Relaxed structures: Cmcm HfSi2(010) on P21/c HfO2(10-1)

8 cells of HfSi2(010) on 3 of HfO2(10-1), with [101] along [010]; the film is strained by +0.3% and −2.5% in the plane and +1.1% along its normal. The learned potential PET-MAD placed the film on the substrate, for up to three pairs of terminations. DFT then relaxed up to 6 Å on each side of the interface, with the rest of the substrate held and the rest of the film rigid, and the same atoms of each slab alone.

The interface (92 Hf, 120 O and 64 Si atoms), relaxed in r2SCAN+rVV10:
276
Lattice="5.1704 0 0 0 20.1034 0 0 0 48" pbc="T T F"
O 4.761 5.865 7.042
O 4.761 12.566 7.042
O 4.761 19.267 7.042
O 3.947 2.889 7.949
O 3.947 9.59 7.949
O 3.947 16.291 7.949
Hf 4.998 0.942 7.979
Hf 4.998 7.643 7.979
Hf 4.998 14.344 7.979
O 1.231 2.549 8.162
O 1.231 9.25 8.162
O 1.231 15.951 8.162
Hf 0.091 4.399 8.357
Hf 0.091 11.1 8.357
Hf 0.091 17.801 8.357
O 0.968 6.368 9.001
O 0.968 13.069 9.001
O 0.968 19.77 9.001
O 3.497 0.722 9.209
O 3.497 7.423 9.209
O 3.497 14.124 9.209
Hf 2.743 2.687 9.648
Hf 2.743 9.388 9.648
Hf 2.743 16.089 9.648
O 3.851 4.677 9.852
O 3.851 11.378 9.852
O 3.851 18.079 9.852
O 1.332 4.205 10.19
O 1.332 10.906 10.19
O 1.332 17.608 10.19
Hf 2.378 6.146 10.402
Hf 2.378 12.847 10.402
Hf 2.378 19.548 10.402
O 1.713 1.393 10.929
O 1.713 8.094 10.929
O 1.713 14.795 10.929
O 4.292 2.514 11.123
O 4.292 9.215 11.123
O 4.292 15.916 11.123
Hf 4.954 4.398 11.766
Hf 4.954 11.099 11.766
Hf 4.954 17.8 11.766
O 3.93 6.389 11.918
O 3.93 13.091 11.918
O 3.93 19.792 11.918
O 1.254 5.922 12.187
O 1.254 12.623 12.187
O 1.254 19.324 12.187
Hf 0.209 1.22 12.294
Hf 0.209 7.921 12.294
Hf 0.209 14.622 12.294
O 0.848 3.136 12.958
O 0.848 9.838 12.958
O 0.848 16.539 12.958
O 3.433 4.235 13.121
O 3.433 10.936 13.121
O 3.433 17.637 13.121
Hf 2.799 6.173 13.755
Hf 2.799 12.874 13.755
Hf 2.799 19.575 13.755
O 3.837 1.446 13.895
O 3.837 8.147 13.895
O 3.837 14.848 13.895
O 1.334 0.967 14.158
O 1.334 7.668 14.158
O 1.334 14.369 14.158
Hf 2.371 2.941 14.298
Hf 2.371 9.642 14.298
Hf 2.371 16.343 14.298
O 1.737 4.879 14.933
O 1.737 11.58 14.933
O 1.737 18.281 14.933
O 4.323 5.977 15.095
O 4.323 12.678 15.095
O 4.323 19.38 15.095
Hf 4.956 1.214 15.73
Hf 4.956 7.915 15.73
Hf 4.956 14.616 15.73
O 3.919 3.188 15.87
O 3.919 9.889 15.87
O 3.919 16.59 15.87
O 1.252 2.709 16.133
O 1.252 9.41 16.133
O 1.252 16.111 16.133
Hf 0.214 4.683 16.273
Hf 0.214 11.384 16.273
Hf 0.214 18.086 16.273
O 0.848 6.621 16.907
O 0.848 13.322 16.907
O 0.848 20.023 16.907
O 3.433 1.018 17.07
O 3.433 7.72 17.07
O 3.433 14.421 17.07
Hf 2.799 2.956 17.704
Hf 2.799 9.657 17.704
Hf 2.799 16.358 17.704
O 3.837 4.93 17.844
O 3.837 11.631 17.844
O 3.837 18.332 17.844
O 1.334 4.452 18.107
O 1.334 11.153 18.107
O 1.334 17.854 18.107
Hf 2.371 6.426 18.247
Hf 2.371 13.127 18.247
Hf 2.371 19.828 18.247
O 1.737 1.662 18.882
O 1.737 8.363 18.882
O 1.737 15.064 18.882
O 4.323 2.761 19.044
O 4.323 9.462 19.044
O 4.323 16.163 19.044
Hf 4.956 4.698 19.679
Hf 4.956 11.399 19.679
Hf 4.956 18.101 19.679
O 3.919 6.673 19.819
O 3.919 13.374 19.819
O 3.919 20.075 19.819
O 1.252 6.194 20.081
O 1.252 12.895 20.081
O 1.252 19.596 20.081
Hf 0.214 1.467 20.222
Hf 0.214 8.168 20.222
Hf 0.214 14.869 20.222
O 0.848 3.404 20.856
O 0.848 10.105 20.856
O 0.848 16.807 20.856
O 3.433 4.503 21.019
O 3.433 11.204 21.019
O 3.433 17.905 21.019
Hf 2.788 6.438 21.671
Hf 2.795 13.139 21.663
Hf 2.79 19.834 21.667
O 3.831 1.712 21.798
O 3.831 8.404 21.801
O 3.843 15.117 21.801
O 1.326 1.24 22.065
O 1.317 7.929 22.068
O 1.334 14.644 22.053
Hf 2.367 3.215 22.181
Hf 2.366 9.91 22.185
Hf 2.371 16.615 22.194
O 1.708 5.133 22.828
O 1.709 11.829 22.786
O 1.712 18.533 22.818
O 4.288 19.676 23.049
O 4.27 6.283 23.076
O 4.261 12.982 23.081
Hf 4.967 14.88 23.65
Hf 4.946 1.463 23.651
Hf 4.955 8.187 23.664
O 3.942 3.416 23.76
O 3.957 10.118 23.752
O 3.939 16.812 23.779
O 1.293 2.954 24.073
O 1.305 9.656 24.051
O 1.308 16.349 24.085
Hf 0.19 4.969 24.242
Hf 0.23 11.657 24.215
Hf 0.208 18.348 24.24
O 1.004 13.619 24.712
O 0.929 0.214 24.79
O 0.918 6.932 24.816
O 3.555 1.339 25.174
O 3.523 8.035 25.194
O 3.635 14.758 25.216
Hf 2.73 3.299 25.536
Hf 2.814 10.019 25.574
Hf 2.779 16.698 25.607
O 3.778 18.549 25.603
O 3.772 5.121 25.66
O 3.879 11.83 25.691
O 1.338 4.729 25.933
O 1.426 11.466 25.862
O 1.352 18.107 25.938
Hf 2.401 6.58 26.118
Hf 2.441 13.279 26.059
Hf 2.402 19.982 26.104
O 1.846 1.978 26.931
O 1.584 8.987 26.886
O 1.789 15.146 26.905
Si 1.334 9.608 28.412
Si 4.057 9.707 28.476
Si 1.369 14.914 28.513
Si 4.02 17.167 28.481
Si 1.445 2.116 28.553
Si 3.956 7.041 28.642
Si 1.396 12.284 28.639
Si 4.028 19.794 28.626
Si 4.124 12.303 28.683
Si 4.191 2.164 28.823
Si 4.054 4.588 28.789
Si 1.458 6.924 28.763
Si 4.144 14.7 28.791
Si 1.421 19.717 28.77
Si 1.499 4.566 28.896
Si 1.457 17.332 28.875
Hf 0.155 8.394 30.686
Hf 2.756 10.924 30.655
Hf 2.752 0.894 30.83
Hf 2.777 15.951 30.807
Hf 2.756 5.891 30.948
Hf 0.211 13.433 30.892
Hf 0.089 18.481 30.852
Hf 0.161 3.393 30.991
Si 2.735 8.429 31.532
Si 0.179 10.903 31.513
Si 0.187 15.953 31.543
Si 0.161 0.879 31.599
Si 2.744 3.384 31.639
Si 0.164 5.915 31.606
Si 2.787 13.42 31.563
Si 2.695 18.471 31.56
Si 1.456 7.177 33.148
Si 4.045 9.673 33.087
Si 1.462 12.167 33.113
Si 4.053 14.697 33.134
Si 1.454 17.202 33.138
Si 4.03 19.712 33.144
Si 1.46 2.118 33.198
Si 4.041 4.648 33.199
Hf 4.043 2.128 33.926
Hf 1.457 4.641 33.926
Hf 4.043 7.154 33.926
Hf 1.457 9.667 33.926
Hf 4.043 12.18 33.926
Hf 1.457 14.693 33.926
Hf 4.043 17.206 33.926
Hf 1.457 19.719 33.926
Si 0.165 0.871 36.039
Si 2.75 0.872 36.04
Si 0.164 3.385 36.04
Si 2.75 3.384 36.039
Si 0.165 5.897 36.039
Si 2.75 5.898 36.04
Si 0.164 8.411 36.04
Si 2.75 8.409 36.039
Si 0.165 10.922 36.039
Si 2.75 10.924 36.04
Si 0.164 13.437 36.04
Si 2.75 13.435 36.039
Si 0.165 15.948 36.039
Si 2.75 15.95 36.04
Si 0.164 18.462 36.04
Si 2.75 18.461 36.039
Hf 1.455 2.126 38.124
Hf 4.04 4.639 38.124
Hf 1.455 7.152 38.124
Hf 4.04 9.665 38.124
Hf 1.455 12.178 38.124
Hf 4.04 14.691 38.124
Hf 1.455 17.203 38.124
Hf 4.04 19.716 38.124
Si 4.041 2.126 38.99
Si 1.456 4.639 38.99
Si 4.041 7.152 38.99
Si 1.456 9.665 38.99
Si 4.041 12.178 38.99
Si 1.456 14.691 38.99
Si 4.041 17.204 38.99
Si 1.456 19.717 38.99
Si 2.745 0.871 40.761
Si 0.16 3.384 40.761
Si 2.745 5.897 40.761
Si 0.16 8.41 40.761
Si 2.745 10.923 40.761
Si 0.16 13.436 40.761
Si 2.745 15.949 40.761
Si 0.16 18.462 40.761
Hf 0.16 0.871 41.006
Hf 2.745 3.384 41.006
Hf 0.16 5.897 41.006
Hf 2.745 8.41 41.006
Hf 0.16 10.923 41.006
Hf 2.745 13.436 41.006
Hf 0.16 15.948 41.006
Hf 2.745 18.461 41.006

The strained slab of Cmcm HfSi2(010) alone (32 Hf and 64 Si atoms), relaxed in r2SCAN+rVV10:
96
Lattice="5.1704 0 0 0 20.1034 0 0 0 25.6" pbc="T T F"
Si 1.421 2.128 6.607
Si 4.007 2.127 6.606
Si 1.421 4.64 6.606
Si 4.006 4.64 6.607
Si 1.421 7.154 6.608
Si 4.007 7.153 6.607
Si 1.42 9.665 6.606
Si 4.008 9.666 6.607
Si 1.421 12.179 6.605
Si 4.007 12.179 6.604
Si 1.423 14.692 6.607
Si 4.004 14.693 6.608
Si 1.423 17.203 6.608
Si 4.005 17.203 6.607
Si 1.421 19.718 6.604
Si 4.006 19.718 6.605
Hf 2.713 0.871 8.824
Hf 0.128 3.384 8.825
Hf 2.713 5.897 8.825
Hf 0.128 8.409 8.825
Hf 2.713 10.922 8.823
Hf 0.128 13.435 8.824
Hf 2.713 15.948 8.827
Hf 0.128 18.461 8.823
Si 0.128 0.87 9.485
Si 2.713 3.384 9.485
Si 0.128 5.896 9.485
Si 2.713 8.409 9.485
Si 0.128 10.922 9.484
Si 2.713 13.435 9.485
Si 0.128 15.948 9.485
Si 2.713 18.461 9.485
Si 1.421 2.127 11.076
Si 4.006 4.64 11.076
Si 1.421 7.153 11.076
Si 4.006 9.666 11.076
Si 1.421 12.179 11.076
Si 4.006 14.692 11.077
Si 1.421 17.205 11.076
Si 4.006 19.718 11.076
Hf 4.006 2.127 11.867
Hf 1.421 4.64 11.867
Hf 4.006 7.153 11.867
Hf 1.421 9.666 11.867
Hf 4.006 12.179 11.867
Hf 1.421 14.692 11.867
Hf 4.006 17.205 11.867
Hf 1.421 19.718 11.867
Si 0.129 0.87 13.98
Si 2.713 0.871 13.98
Si 0.128 3.384 13.98
Si 2.714 3.383 13.98
Si 0.129 5.896 13.98
Si 2.713 5.897 13.98
Si 0.128 8.41 13.98
Si 2.714 8.409 13.98
Si 0.129 10.921 13.98
Si 2.713 10.923 13.98
Si 0.128 13.436 13.98
Si 2.714 13.434 13.98
Si 0.129 15.947 13.98
Si 2.713 15.949 13.98
Si 0.128 18.462 13.98
Si 2.714 18.46 13.98
Hf 1.419 2.125 16.065
Hf 4.004 4.638 16.065
Hf 1.419 7.151 16.065
Hf 4.004 9.664 16.065
Hf 1.419 12.177 16.065
Hf 4.004 14.69 16.065
Hf 1.419 17.203 16.065
Hf 4.004 19.716 16.065
Si 4.004 2.126 16.931
Si 1.419 4.638 16.931
Si 4.004 7.151 16.931
Si 1.419 9.664 16.931
Si 4.004 12.177 16.931
Si 1.419 14.69 16.931
Si 4.004 17.203 16.931
Si 1.419 19.716 16.931
Si 2.709 0.87 18.702
Si 0.124 3.383 18.702
Si 2.709 5.896 18.702
Si 0.124 8.409 18.702
Si 2.709 10.922 18.702
Si 0.124 13.435 18.702
Si 2.709 15.948 18.702
Si 0.124 18.461 18.702
Hf 0.124 0.87 18.947
Hf 2.709 3.383 18.947
Hf 0.124 5.896 18.947
Hf 2.709 8.409 18.947
Hf 0.124 10.922 18.947
Hf 2.709 13.435 18.947
Hf 0.124 15.948 18.947
Hf 2.709 18.46 18.947
